Relaxed surfaces of PbPd8 (I4/mmm)

Miller indices refer to the conventional cell with roughly a = 8.4 Å, c = 4.0 Å. A slab's termination, or an adsorbate's site, needn't be the most stable one. Unless it was free, the lattice is the bulk crystal's, which may come from another functional.

A (301) slab (5 Pb and 40 Pd atoms), relaxed in r2SCAN:
45
Lattice="8.4285 0 0 4.2143 7.3104 0 0 0 23.6517" pbc="T T F"
Pb 4.214 4.028 7.062
Pd 5.65 6.498 7.24
Pd 11.207 6.498 7.24
Pd 2.803 1.589 7.277
Pd 5.625 1.589 7.277
Pd 8.429 1.632 7.255
Pd 7.051 4.052 7.277
Pd 9.806 4.052 7.277
Pd 8.429 6.493 7.3
Pd 1.429 2.443 9.534
Pd 4.214 2.422 9.543
Pd 6.999 2.443 9.534
Pd 2.798 4.835 9.532
Pd 5.63 4.835 9.532
Pd 8.429 4.883 9.54
Pb 4.214 7.291 9.511
Pd 7.051 7.303 9.555
Pd 9.806 7.303 9.555
Pd 1.427 0.802 11.833
Pd 4.214 0.838 11.832
Pd 7.002 0.802 11.833
Pd 2.846 3.254 11.826
Pd 5.582 3.254 11.826
Pb 8.429 3.254 11.826
Pd 4.214 5.67 11.82
Pd 7.002 5.706 11.819
Pd 9.856 5.706 11.819
Pd 8.429 1.625 14.112
Pd 2.798 1.673 14.119
Pd 5.63 1.673 14.119
Pd 4.214 4.086 14.109
Pd 6.999 4.065 14.117
Pd 9.858 4.065 14.117
Pd 5.591 6.515 14.096
Pb 8.429 6.527 14.14
Pd 11.266 6.515 14.096
Pd 2.779 0.01 16.412
Pd 5.65 0.01 16.412
Pd 8.429 0.015 16.352
Pd 7.051 2.456 16.374
Pd 9.806 2.456 16.374
Pd 5.625 4.919 16.374
Pd 8.429 4.876 16.397
Pd 11.232 4.919 16.374
Pb 4.214 2.48 16.589

A (110) slab (3 Pb and 24 Pd atoms), relaxed in r2SCAN with the first 9 atoms held:
27
Lattice="3.9823 0 0 1.9912 5.9599 0 0 0 30.2918" pbc="T T F"
Pd 1.991 0 13.182
Pd 3.982 2.008 13.17
Pd 1.991 3.952 13.17
Pd 0 0 15.102
Pd 1.991 2.008 15.114
Pd 3.982 3.952 15.114
Pb 1.991 0 17.122
Pd 3.982 2.02 17.122
Pd 1.991 3.939 17.122
Pd 0 0 7.268
Pd 1.991 1.98 7.289
Pd 3.982 3.98 7.289
Pd 1.991 0 9.173
Pd 3.982 2 9.178
Pd 1.991 3.96 9.178
Pb 0 0 11.172
Pd 1.991 2.02 11.168
Pd 3.982 3.94 11.168
Pd 0 0 19.12
Pd 1.991 2.004 19.132
Pd 3.982 3.956 19.132
Pd 1.991 0 21.06
Pd 3.982 1.98 21.065
Pd 1.991 3.98 21.065
Pd 1.991 1.994 22.994
Pd 3.982 3.965 22.994
Pb 0 0 23.202

A (411) slab (12 Pb and 96 Pd atoms), relaxed in r2SCAN:
108
Lattice="8.4382 0 0 2.7806 18.4354 0 0 0 25.3626" pbc="T T F"
Pb 1.469 2.677 7.23
Pd 4.267 2.596 7.408
Pd 7.057 2.571 7.381
Pd 2.836 0.306 7.94
Pd 8.476 0.308 7.945
Pd 5.635 0.301 7.957
Pd 4.194 9.603 7.998
Pd 6.999 9.582 7.993
Pd 9.819 9.583 8.001
Pd 2.771 7.262 8.445
Pd 5.588 7.295 8.411
Pd 8.424 7.293 8.455
Pd 4.193 16.448 8.492
Pd 7.017 16.438 8.458
Pd 9.841 16.459 8.504
Pb 7.003 4.922 8.804
Pb 8.435 14.047 8.841
Pd 1.407 4.906 8.995
Pd 4.17 4.885 8.954
Pd 5.569 14.082 9.049
Pd 2.822 14.116 9.078
Pd 4.186 11.783 9.631
Pd 6.99 11.754 9.609
Pd 9.832 11.769 9.605
Pd 5.636 2.549 9.742
Pd 8.465 2.546 9.727
Pd 2.827 2.562 9.726
Pd 1.433 0.221 10.299
Pd 4.252 0.225 10.31
Pd 7.041 0.205 10.289
Pd 8.404 9.443 10.301
Pd 2.781 9.461 10.304
Pd 5.61 9.457 10.312
Pd 1.354 7.032 10.836
Pb 4.204 7.041 10.816
Pd 7.04 7.065 10.841
Pd 2.777 16.245 10.886
Pb 5.625 16.259 10.877
Pd 8.449 16.267 10.884
Pd 7.025 13.891 11.446
Pd 2.796 4.688 11.466
Pd 5.637 4.692 11.452
Pd 8.428 4.704 11.452
Pd 4.183 13.9 11.499
Pd 9.818 13.912 11.45
Pd 8.408 11.609 12.036
Pd 1.429 2.402 12.107
Pd 4.215 2.377 12.115
Pd 7.036 2.388 12.11
Pd 2.792 11.627 12.066
Pd 5.576 11.602 12.051
Pb 0.012 -0.001 12.674
Pd 2.853 0.015 12.699
Pd 4.214 9.241 12.684
Pd 6.976 9.202 12.664
Pb 9.817 9.219 12.689
Pd 8.395 18.412 12.678
Pd 5.614 6.841 13.247
Pd 2.792 6.83 13.252
Pd 8.399 6.816 13.255
Pd 4.201 16.044 13.327
Pd 9.817 16.026 13.296
Pd 7.033 16.051 13.311
Pd 1.401 4.513 13.911
Pd 4.192 4.526 13.91
Pd 7.033 4.53 13.897
Pd 2.791 13.741 13.912
Pd 5.584 13.763 13.916
Pd 8.426 13.753 13.864
Pd 2.788 2.153 14.521
Pb 5.625 2.177 14.546
Pd 8.475 2.186 14.526
Pd 4.16 11.386 14.479
Pb 6.984 11.394 14.485
Pd 9.832 11.408 14.476
Pd 2.788 9.013 15.073
Pd 5.577 8.992 15.053
Pd 8.396 8.997 15.063
Pd 4.205 18.211 15.061
Pd 6.999 18.196 15.05
Pd 9.828 18.192 15.059
Pd 1.363 6.672 15.636
Pd 4.192 6.668 15.62
Pd 7.001 6.656 15.637
Pd 8.423 15.87 15.732
Pd 2.777 15.884 15.757
Pd 5.619 15.899 15.754
Pd 9.787 13.537 16.284
Pd 7.04 13.571 16.314
Pd 5.659 4.333 16.409
Pd 8.421 4.311 16.367
Pb 4.174 13.606 16.522
Pb 2.825 4.296 16.559
Pd 1.404 1.925 16.908
Pd 7.057 1.956 16.918
Pd 2.768 11.194 16.858
Pd 5.593 11.215 16.905
Pd 8.416 11.205 16.87
Pd 4.24 1.923 16.952
Pd 1.352 8.909 17.418
Pd 4.194 8.916 17.405
Pd 6.992 8.911 17.422
Pd 2.79 18.071 17.362
Pd 5.61 18.071 17.37
Pd 8.415 18.051 17.365
Pd 2.771 6.647 17.981
Pd 5.562 6.622 17.955
Pb 8.359 6.54 18.133

A (211) slab (4 Pb and 32 Pd atoms), relaxed in r2SCAN:
36
Lattice="6.2837 0 0 -1.8929 8.2231 0 0 0 24.4771" pbc="T T F"
Pd 1.834 1.885 7.363
Pd 1.177 4.607 7.411
Pd 0.551 7.313 7.379
Pb 4.286 8.183 7.921
Pd 5.603 2.752 8.131
Pd 4.988 5.445 8.196
Pd 3.764 0.848 9.003
Pd 3.132 3.62 9.018
Pd 2.513 6.335 9.047
Pd 1.284 1.716 9.974
Pd 0.64 4.494 10.008
Pd 0 7.205 10.006
Pd 3.764 8.051 10.847
Pb 5.018 2.589 10.854
Pd 4.377 5.361 10.878
Pd 3.13 0.701 11.792
Pd 2.478 3.462 11.78
Pd 1.865 6.234 11.801
Pd 0.633 1.574 12.676
Pd 0.02 4.345 12.697
Pd -0.632 7.106 12.685
Pd 4.404 2.446 13.599
Pb 3.764 5.218 13.623
Pd 3.125 7.979 13.63
Pd 2.498 0.602 14.471
Pd 1.858 3.313 14.469
Pd 1.214 6.091 14.503
Pd -0.015 1.472 15.43
Pd -0.634 4.187 15.459
Pd -1.266 6.959 15.474
Pd 3.794 2.362 16.281
Pd 3.179 5.055 16.346
Pb 2.603 7.847 16.556
Pd 1.947 0.494 17.098
Pd 1.321 3.2 17.066
Pd 0.664 5.922 17.114
